Relaxed surfaces of La4AsTe3 (Cmmm)

Miller indices refer to the conventional cell with roughly a = 9.1 Å, b = 12.8 Å, c = 4.5 Å. A slab's termination, or an adsorbate's site, needn't be the most stable one. Unless it was free, the lattice is the bulk crystal's, which may come from another functional.

A (010) slab with La2Te2 beyond the crystal's formula (As2La10Te8), relaxed in r2SCAN:
20
Lattice="4.513 0 0 0 9.1486 0 0 0 28.8258" pbc="T T F"
Te 0 2.273 7.764
Te 0 6.875 7.764
La 2.257 0 8.218
La 2.257 4.574 8.284
La 0 2.5 11.11
La 0 6.649 11.11
As 2.257 4.574 11.219
Te 2.257 0 11.331
La 2.257 4.574 14.189
Te 0 2.287 14.413
Te 0 6.861 14.413
La 2.257 0 14.637
Te 2.257 4.574 17.495
As 2.257 0 17.607
La 0 2.074 17.716
La 0 7.074 17.716
La 2.257 0 20.542
La 2.257 4.574 20.608
Te 0 2.301 21.062
Te 0 6.848 21.062

A (010) slab with La2Te4 beyond the crystal's formula (As4La18Te16), relaxed in r2SCAN:
38
Lattice="9.0261 0 0 0 9.1486 0 0 0 28.8258" pbc="T T F"
Te 4.527 2.29 7.878
Te 9.012 2.29 7.878
Te 4.527 6.858 7.878
Te 9.012 6.858 7.878
La 6.77 0 8.137
La 2.257 4.574 8.225
La 6.77 4.574 8.272
La 0.032 2.452 11.153
La 4.481 2.452 11.153
As 2.257 4.574 11.177
As 6.77 4.574 11.217
La 0.032 6.696 11.153
La 4.481 6.696 11.153
Te 2.257 0 11.255
Te 6.77 0 11.265
La 2.257 4.574 14.231
La 6.77 4.574 14.259
Te 0.002 2.287 14.413
Te 4.511 2.287 14.413
Te 0.002 6.861 14.413
Te 4.511 6.861 14.413
La 2.257 0 14.595
La 6.77 0 14.567
As 2.257 0 17.649
As 6.77 0 17.609
Te 2.257 4.574 17.571
Te 6.77 4.574 17.561
La 0.032 2.122 17.673
La 4.481 2.122 17.673
La 0.032 7.027 17.673
La 4.481 7.027 17.673
La 2.257 0 20.601
La 6.77 0 20.554
La 6.77 4.574 20.689
Te 4.527 2.284 20.948
Te 9.012 2.284 20.948
Te 4.527 6.864 20.948
Te 9.012 6.864 20.948

A (010) slab with La12Te10 beyond the crystal's formula (As2La20Te16), relaxed in r2SCAN:
38
Lattice="4.513 0 0 0 18.2971 0 0 0 28.8258" pbc="T T F"
Te 0 2.266 7.778
Te 0 6.904 7.822
Te 0 15.96 7.838
Te 0 11.496 7.871
La 2.257 18.229 8.24
La 2.257 4.583 8.306
La 2.257 9.23 8.303
La 2.257 13.734 8.71
La 0 2.469 11.118
La 0 15.969 11.13
As 2.257 4.578 11.232
La 0 6.685 11.169
La 0 11.504 11.173
Te 2.257 0.046 11.347
Te 2.257 9.124 11.407
La 2.257 4.584 14.226
La 2.257 13.708 14.229
Te 0 2.287 14.413
Te 0 6.867 14.44
Te 0 11.436 14.413
Te 0 16.005 14.386
La 2.257 9.163 14.597
La 2.257 18.287 14.6
Te 2.257 13.748 17.419
Te 2.257 4.529 17.479
As 2.257 18.294 17.594
La 0 2.105 17.707
La 0 6.902 17.696
La 0 11.368 17.653
La 0 16.186 17.657
La 2.257 9.138 20.115
La 2.257 13.641 20.523
La 2.257 18.288 20.52
La 2.257 4.642 20.586
Te 0 2.308 21.048
Te 0 6.912 20.988
Te 0 11.376 20.955
Te 0 15.967 21.004
